Relaxed structures from a DFT study of the aqueous equilibrium [Cu(C2H8N2)(H2O)3]²⁺ + C2H8N2 ⇌ [Cu(C2H8N2)2(H2O)]²⁺ + 2 H2O; ligand, in any protonation state: ethylenediamine

They can include metastable forms and fragments. Learned potentials proposed many of the starting structures.

A dissolved species (4 C, 1 Cu, 18 H, 4 N and 1 O atoms, charge +2, doublet), relaxed in B3LYP-D4 in a continuum of water:
28
pbc="F F F"
Cu 0.003 0.028 0.144
N -1.575 -1.282 0.156
C -2.828 -0.517 0.35
C -2.706 0.801 -0.398
N -1.451 1.458 0.028
H -1.579 -1.753 -0.753
H -1.477 -2.014 0.863
H -2.944 -0.328 1.428
H -3.707 -1.083 0.005
H -3.584 1.44 -0.212
H -2.64 0.618 -1.481
H -1.565 1.887 0.952
H -1.191 2.213 -0.612
N 1.547 1.345 0.426
C 2.706 0.609 0.982
C 2.759 -0.763 0.328
N 1.43 -1.397 0.475
H 1.775 1.734 -0.494
H 1.293 2.136 1.021
H 3.649 1.155 0.823
H 2.55 0.503 2.066
H 3.555 -1.378 0.774
H 2.967 -0.662 -0.748
H 1.327 -2.193 -0.159
H 1.31 -1.763 1.424
O 0.271 0.004 -2.211
H 0.699 -0.808 -2.526
H -0.594 0.01 -2.651

A dissolved species (4 C, 1 Cu, 16 H and 4 N atoms, charge +2, doublet), relaxed in B3LYP-D4 in a continuum of water:
25
pbc="F F F"
Cu 0 0.001 -0.001
N -1.567 0.587 1.154
C -2.714 -0.313 0.889
C -2.743 -0.615 -0.601
N -1.397 -1.086 -1.001
H -1.329 0.603 2.149
H -1.798 1.552 0.896
H -3.663 0.136 1.218
H -2.554 -1.24 1.461
H -2.961 0.302 -1.169
H -3.518 -1.36 -0.836
H -1.266 -2.07 -0.741
H -1.271 -1.038 -2.016
N 1.393 1.104 0.987
C 2.629 1.147 0.172
C 2.828 -0.222 -0.458
N 1.57 -0.601 -1.143
H 1.569 0.644 1.887
H 1.057 2.045 1.205
H 3.502 1.432 0.778
H 2.489 1.908 -0.611
H 3.681 -0.215 -1.153
H 3.026 -0.973 0.322
H 1.542 -1.605 -1.341
H 1.495 -0.126 -2.048

A dissolved species (4 C, 1 Cu, 18 H, 4 N and 1 O atoms, charge +2, doublet), relaxed in B3LYP-D4 in a continuum of water:
28
pbc="F F F"
Cu -0.047 0.093 -0.105
N 0 1.922 0.815
C 1.256 2.613 0.443
C 2.367 1.578 0.367
N 1.918 0.482 -0.52
H -0.029 1.747 1.824
H -0.816 2.498 0.597
H 1.105 3.076 -0.544
H 1.51 3.409 1.16
H 2.555 1.15 1.364
H 3.303 2.035 0.009
H 1.994 0.761 -1.503
H 2.502 -0.349 -0.407
N -0.146 -1.603 -1.246
C -1.43 -2.277 -0.954
C -2.512 -1.212 -0.861
N -2.067 -0.177 0.099
H 0.647 -2.225 -1.072
H -0.096 -1.337 -2.234
H -1.682 -3.024 -1.722
H -1.326 -2.797 0.01
H -2.648 -0.728 -1.839
H -3.474 -1.657 -0.562
H -2.229 -0.486 1.063
H -2.598 0.689 -0.02
O 0.414 -1.078 1.901
H 0.17 -2.014 1.825
H 1.36 -1.089 2.113

A dissolved species (4 C, 1 Cu, 16 H and 4 N atoms, charge +2, doublet), relaxed in B3LYP-D4 in a continuum of water:
25
pbc="F F F"
Cu 0 0 0
N 1.127 -0.458 1.629
C 0.466 0.092 2.835
C -0.111 1.453 2.479
N -0.933 1.299 1.255
H 1.287 -1.465 1.719
H 2.049 -0.03 1.495
H 1.167 0.171 3.679
H -0.342 -0.599 3.121
H -0.701 1.861 3.313
H 0.7 2.161 2.251
H -1.85 0.901 1.484
H -1.114 2.204 0.812
N -1.126 0.459 -1.629
C -0.466 -0.093 -2.835
C 0.11 -1.454 -2.478
N 0.933 -1.299 -1.255
H -2.049 0.031 -1.495
H -1.286 1.466 -1.72
H -1.168 -0.172 -3.679
H 0.342 0.598 -3.121
H 0.7 -1.862 -3.312
H -0.701 -2.161 -2.25
H 1.114 -2.204 -0.812
H 1.849 -0.901 -1.485

A dissolved species (4 C, 1 Cu, 20 H, 4 N and 2 O atoms, charge +2, doublet), relaxed in B3LYP-D4 in a continuum of water:
31
pbc="F F F"
Cu -0.005 0.024 -0.034
N 1.323 1.007 -1.248
C 2.61 1.124 -0.528
C 2.857 -0.173 0.227
N 1.664 -0.468 1.052
H 1.438 0.453 -2.101
H 0.98 1.924 -1.539
H 3.444 1.34 -1.213
H 2.525 1.962 0.18
H 2.989 -1.003 -0.483
H 3.768 -0.1 0.84
H 1.657 -1.444 1.354
H 1.666 0.101 1.903
N -1.34 -0.907 1.214
C -2.705 -0.475 0.839
C -2.782 -0.39 -0.678
N -1.667 0.457 -1.155
H -1.151 -0.714 2.199
H -1.238 -1.918 1.09
H -3.472 -1.161 1.23
H -2.878 0.517 1.281
H -3.76 0.004 -0.997
H -2.659 -1.391 -1.118
H -1.885 1.448 -1.021
H -1.507 0.325 -2.156
O -0.315 2.184 1.25
O 0.295 -2.078 -1.425
H 0.556 2.583 1.398
H -0.655 2.015 2.142
H -0.569 -2.5 -1.554
H 0.817 -2.744 -0.951

A dissolved species with 12 outer waters (4 C, 1 Cu, 44 H, 4 N and 14 O atoms, charge +2, doublet), relaxed in B3LYP-D4 in a continuum of water:
67
pbc="F F F"
Cu 0.08 -0.334 -0.372
N 1.383 0.847 -1.433
C 2.723 0.775 -0.811
C 2.911 -0.602 -0.189
N 1.742 -0.875 0.67
H 1.414 0.485 -2.39
H 1.06 1.82 -1.474
H 3.52 0.984 -1.541
H 2.773 1.544 -0.027
H 2.952 -1.373 -0.972
H 3.853 -0.644 0.38
H 1.72 -1.855 0.964
H 1.81 -0.31 1.526
N -1.25 -1.15 0.961
C -2.605 -0.64 0.66
C -2.745 -0.483 -0.847
N -1.593 0.296 -1.347
H -0.987 -0.934 1.926
H -1.211 -2.167 0.856
H -3.388 -1.305 1.057
H -2.71 0.338 1.15
H -3.701 0.004 -1.096
H -2.731 -1.468 -1.333
H -1.731 1.292 -1.133
H -1.5 0.202 -2.364
O -1.226 2.365 2.358
O 0.322 -2.261 -1.751
H -0.333 2.763 2.254
H -1.051 1.469 2.705
H -0.491 -2.603 -2.188
H 0.742 -3.028 -1.287
O -1.231 -0.431 -4.308
H -0.252 -0.574 -4.319
H -1.466 -0.118 -5.194
O 2.075 -3.733 2.134
H 2.913 -3.319 2.388
H 1.392 -3.362 2.75
O 1.306 3.4 1.763
H 1.577 4.257 2.124
H 1.125 3.551 0.799
O -1.995 3.001 -0.205
H -2.714 3.673 -0.189
H -1.839 2.73 0.731
O 1.488 -4.35 -0.46
H 2.319 -4.614 -0.882
H 1.732 -4.118 0.469
O 0.539 3.651 -0.836
H -0.434 3.513 -0.681
H 0.621 4.517 -1.261
O 0.114 -2.804 3.765
H 0.264 -3.046 4.692
H 0.004 -1.823 3.767
O 2.098 1.061 2.945
H 1.908 1.935 2.526
H 2.809 1.217 3.585
O -1.917 -2.893 -3.271
H -1.742 -3.585 -3.925
H -1.778 -2.043 -3.754
O -0.258 -0.06 3.648
H -0.511 0.198 4.547
H 0.634 0.347 3.494
O -3.996 4.928 -0.299
H -4.118 5.413 0.533
H -4.867 4.54 -0.481
O 1.413 -1.019 -3.884
H 1.144 -1.595 -3.122
H 1.889 -1.595 -4.5

A dissolved species with 12 outer waters (4 C, 1 Cu, 42 H, 4 N and 13 O atoms, charge +2, doublet), relaxed in B3LYP-D4 in a continuum of water:
64
pbc="F F F"
Cu -0.495 0.416 -0.476
N -0.853 2.285 0.297
C 0.295 3.153 -0.033
C 1.569 2.329 0.094
N 1.409 1.102 -0.71
H -0.939 2.181 1.314
H -1.742 2.667 -0.041
H 0.176 3.5 -1.071
H 0.338 4.04 0.619
H 1.722 2.034 1.143
H 2.447 2.913 -0.225
H 1.595 1.288 -1.703
H 2.08 0.389 -0.426
N -0.251 -1.23 -1.659
C -1.42 -2.11 -1.472
C -2.669 -1.241 -1.41
N -2.455 -0.169 -0.416
H 0.627 -1.732 -1.479
H -0.208 -0.901 -2.632
H -1.508 -2.852 -2.282
H -1.293 -2.656 -0.526
H -2.838 -0.764 -2.387
H -3.557 -1.847 -1.171
H -2.644 -0.509 0.53
H -3.078 0.629 -0.578
O 0.096 -0.609 1.561
H -0.517 -1.345 1.788
H 1.013 -0.979 1.511
O -3.782 2.561 -0.488
H -4.453 3.035 -1.001
H -4.224 2.322 0.364
O 2.658 -1.459 1.253
H 2.6 -1.975 0.411
H 2.992 -2.084 1.938
O -4.865 1.785 1.91
H -5.714 1.329 1.811
H -4.277 1.135 2.367
O 2.431 -2.533 -1.244
H 3.027 -1.895 -1.723
H 2.741 -3.419 -1.48
O 4.586 0.269 0.272
H 3.927 -0.307 0.731
H 4.326 1.175 0.496
O -3.164 0.041 3.22
H -3.505 -0.071 4.121
H -2.315 0.549 3.322
O -0.116 -0.144 -4.5
H -0.825 0.469 -4.752
H -0.034 -0.751 -5.253
O 3.984 -0.599 -2.331
H 4.211 -0.173 -1.472
H 3.374 0.022 -2.789
O 2.174 1.102 -3.605
H 2.509 1.724 -4.268
H 1.381 0.678 -4.011
O -0.769 1.308 3.216
H -0.299 0.602 2.699
H -0.27 1.417 4.039
O 3.57 -3.198 3.205
H 3.048 -3.139 4.021
H 4.481 -3.014 3.486
O -1.98 -2.284 2.251
H -2.474 -1.533 2.657
H -1.855 -2.924 2.967
